Relaxed crystal structures

Ba3Nb2O7 (I4/mmm), relaxed in r2SCAN:
{"group": "I4/mmm", "cell": {"a": 4.093, "c": 21.657}, "sites": [["Ba", "2b", 0, 0, 0.5], ["Ba", "4e", 0, 0, 0.3143], ["Nb", "4e", 0, 0, 0.095], ["O", "2a", 0, 0, 0], ["O", "8g", 0, 0.5, 0.095], ["O", "4e", 0, 0, 0.1905]]}

Ba2Nb4O7 (I4/mmm), relaxed in r2SCAN:
{"group": "I4/mmm", "cell": {"a": 4.188, "c": 21.503}, "sites": [["Ba", "4e", 0, 0, 0.3141], ["Nb", "4c", 0, 0.5, 0], ["Nb", "4e", 0, 0, 0.0948], ["O", "2b", 0, 0, 0.5], ["O", "8g", 0, 0.5, 0.0984], ["O", "4e", 0, 0, 0.1922]]}

Ba2Nb4O7 (I4/mmm), relaxed in PBEsol:
{"group": "I4/mmm", "cell": {"a": 4.165, "c": 21.283}, "sites": [["Ba", "4e", 0, 0, 0.3144], ["Nb", "4c", 0, 0.5, 0], ["Nb", "4e", 0, 0, 0.0957], ["O", "2b", 0, 0, 0.5], ["O", "8g", 0, 0.5, 0.0988], ["O", "4e", 0, 0, 0.193]]}

Ba4Hf2Nb4O13 (I4/mmm), relaxed in r2SCAN:
{"group": "I4/mmm", "cell": {"a": 4.183, "c": 38.253}, "sites": [["Ba", "4e", 0, 0, 0.3924], ["Ba", "4e", 0, 0, 0.2864], ["Hf", "4e", 0, 0, 0.1628], ["Nb", "4c", 0, 0.5, 0], ["Nb", "4e", 0, 0, 0.0529], ["O", "2b", 0, 0, 0.5], ["O", "8g", 0, 0.5, 0.0552], ["O", "4e", 0, 0, 0.1078], ["O", "8g", 0, 0.5, 0.1622], ["O", "4e", 0, 0, 0.2171]]}

Ba4Nb9O16 (I4/mmm), relaxed in r2SCAN:
{"group": "I4/mmm", "cell": {"a": 4.182, "c": 46.043}, "sites": [["Ba", "4e", 0, 0, 0.4553], ["Ba", "4e", 0, 0, 0.2798], ["Nb", "2a", 0, 0, 0], ["Nb", "4e", 0, 0, 0.0896], ["Nb", "8g", 0, 0.5, 0.133], ["Nb", "4e", 0, 0, 0.1773], ["O", "4c", 0, 0.5, 0], ["O", "4e", 0, 0, 0.0428], ["O", "8g", 0, 0.5, 0.0871], ["O", "4e", 0, 0, 0.3671], ["O", "8g", 0, 0.5, 0.1789], ["O", "4e", 0, 0, 0.223]]}

Ba2Nb7O10 (I4/mmm), relaxed in r2SCAN:
{"group": "I4/mmm", "cell": {"a": 4.197, "c": 29.943}, "sites": [["Ba", "4e", 0, 0, 0.2958], ["Nb", "2a", 0, 0, 0], ["Nb", "8g", 0, 0.5, 0.0713], ["Nb", "4e", 0, 0, 0.1385], ["O", "4c", 0, 0.5, 0], ["O", "4e", 0, 0, 0.4312], ["O", "8g", 0, 0.5, 0.1411], ["O", "4e", 0, 0, 0.2087]]}

Ba4Ti2Nb4O13 (I4/mmm), no spin, relaxed in r2SCAN:
{"group": "I4/mmm", "cell": {"a": 4.12, "c": 37.568}, "sites": [["Ba", "4e", 0, 0, 0.3884], ["Ba", "4e", 0, 0, 0.2876], ["Ti", "4e", 0, 0, 0.1639], ["Nb", "4c", 0, 0.5, 0], ["Nb", "4e", 0, 0, 0.055], ["O", "2b", 0, 0, 0.5], ["O", "8g", 0, 0.5, 0.0564], ["O", "4e", 0, 0, 0.1109], ["O", "8g", 0, 0.5, 0.1632], ["O", "4e", 0, 0, 0.2148]]}

Ba4Ti2Nb4O13 (Fmm2), relaxed in r2SCAN:
{"group": "Fmm2", "cell": {"a": 37.386, "b": 5.856, "c": 5.877}, "sites": [["Ba", "8d", 0.3892, 0, 0], ["Ba", "8d", 0.2872, 0, 0.0055], ["Ti", "8d", 0.1637, 0, 0.0218], ["Nb", "8c", 0, 0.2501, 0.2424], ["Nb", "8d", 0.0547, 0, -0.0087], ["O", "4a", 0, 0, 0.4922], ["O", "16e", 0.0566, 0.2496, 0.2419], ["O", "8d", 0.1112, 0, -0.0161], ["O", "16e", 0.1632, 0.2397, 0.2324], ["O", "8d", 0.2149, 0, -0.0188]]}

Ba6Ti4Nb4O19 (Fmm2), relaxed in r2SCAN:
{"group": "Fmm2", "cell": {"a": 53.16, "b": 5.828, "c": 5.858}, "sites": [["Ba", "8d", 0.4215, 0, 0], ["Ba", "8d", 0.3484, 0, 0.0072], ["Ba", "8d", 0.2763, 0, 0.0064], ["Ti", "8d", 0.115, 0, 0.022], ["Ti", "8d", 0.1893, 0, 0.0237], ["Nb", "8c", 0, 0.25, 0.2426], ["Nb", "8d", 0.0386, 0, -0.0083], ["O", "4a", 0, 0, 0.4925], ["O", "16e", 0.0398, 0.2497, 0.2422], ["O", "8d", 0.0785, 0, -0.0152], ["O", "16e", 0.1149, 0.2402, 0.2304], ["O", "8d", 0.1519, 0, -0.0186], ["O", "16e", 0.189, 0.2396, 0.2333], ["O", "8d", 0.2252, 0, -0.0179]]}

Ba2Sr2Ti2Nb4O13 (Fmm2), relaxed in r2SCAN:
{"group": "Fmm2", "cell": {"a": 36.964, "b": 5.814, "c": 5.838}, "sites": [["Sr", "8d", 0.389, 0, 0.004], ["Ba", "8d", 0.2878, 0, -0.0015], ["Ti", "8d", 0.1622, 0, 0.0138], ["Nb", "8c", 0, 0.2499, 0.2315], ["Nb", "8d", 0.0551, 0, -0.0194], ["O", "4a", 0, 0, 0.4812], ["O", "16e", 0.0577, 0.2499, 0.2303], ["O", "8d", 0.1108, 0, -0.0328], ["O", "16e", 0.1611, 0.2415, 0.2274], ["O", "8d", 0.2145, 0, -0.0233]]}

Ba6Ti4Nb4O19 (Cm), relaxed in r2SCAN:
{"group": "Cm", "cell": {"a": 5.858, "b": 5.829, "c": 26.736, "beta": 96.28}, "sites": [["Ba", "2a", 0.5785, 0, 0.157], ["Ba", "2a", 0.4214, 0, -0.1566], ["Ba", "2a", 0.3547, 0, -0.3004], ["Ba", "2a", 0.6585, 0, 0.3036], ["Ba", "2a", 0.7328, 0, 0.4501], ["Ba", "2a", 0.8032, 0, 0.5945], ["Ti", "2a", -0.0951, 0, -0.2312], ["Ti", "2a", 0.1369, 0, 0.2297], ["Ti", "2a", 0.2134, 0, 0.3773], ["Ti", "2a", 0.2864, 0, 0.5256], ["Nb", "4b", 0.2425, 0.25, -0.0002], ["Nb", "2a", 0.0302, 0, 0.077], ["Nb", "2a", -0.047, 0, -0.0774], ["O", "2a", 0.4923, 0, -0.0003], ["O", "4b", 0.2818, 0.2497, 0.0794], ["O", "4b", 0.2023, 0.2496, -0.0799], ["O", "2a", 0.0629, 0, 0.1567], ["O", "2a", -0.0933, 0, -0.1571], ["O", "4b", 0.1179, 0.2407, -0.2306], ["O", "2a", -0.169, 0, -0.3034], ["O", "4b", 0.3446, 0.2401, 0.2295], ["O", "2a", 0.1326, 0, 0.3036], ["O", "4b", 0.4188, 0.239, 0.3772], ["O", "2a", 0.2058, 0, 0.4507], ["O", "4b", 0.4954, 0.2395, 0.525], ["O", "2a", 0.2805, 0, 0.5973]]}

Ba6Ti4Nb4O19 (Amm2), relaxed in r2SCAN:
{"group": "Amm2", "cell": {"a": 53.267, "b": 5.819, "c": 5.846}, "sites": [["Nb", "2a", 0, 0, -0.007], ["O", "4d", 0, 0.2499, 0.2431], ["Nb", "8f", 0.0404, 0.2501, 0.2433], ["O", "4c", 0.0387, 0, 0.4932], ["Nb", "4c", 0.0782, 0, -0.0074], ["O", "8f", 0.0797, 0.2496, 0.2431], ["O", "4c", 0.1185, 0, -0.0143], ["Ba", "4c", 0.1183, 0, 0.5007], ["Ti", "4c", 0.1547, 0, 0.0218], ["O", "8f", 0.1548, 0.2406, 0.2312], ["O", "4c", 0.1918, 0, -0.018], ["Ba", "4c", 0.1913, 0, 0.5069], ["Ti", "4c", 0.2289, 0, 0.0229], ["O", "8f", 0.2288, 0.24, 0.2335], ["O", "4c", 0.265, 0, -0.0176], ["Ba", "4c", 0.2633, 0, 0.5056], ["Nb", "2b", 0.5, 0, 0.4889], ["O", "4e", 0.5, 0.25, 0.7392], ["O", "4c", 0.4623, 0, 0.4871], ["Ba", "4c", 0.4611, 0, -0.005], ["Ti", "4c", 0.4243, 0, 0.5161], ["O", "8f", 0.4252, 0.2417, 0.7292], ["O", "4c", 0.3881, 0, 0.4827], ["Ba", "4c", 0.3881, 0, 0.0044], ["Ti", "4c", 0.3503, 0, 0.5214], ["O", "8f", 0.3508, 0.2402, 0.7333], ["O", "4c", 0.3147, 0, 0.4829], ["Ba", "4c", 0.3158, 0, 0.0051]]}
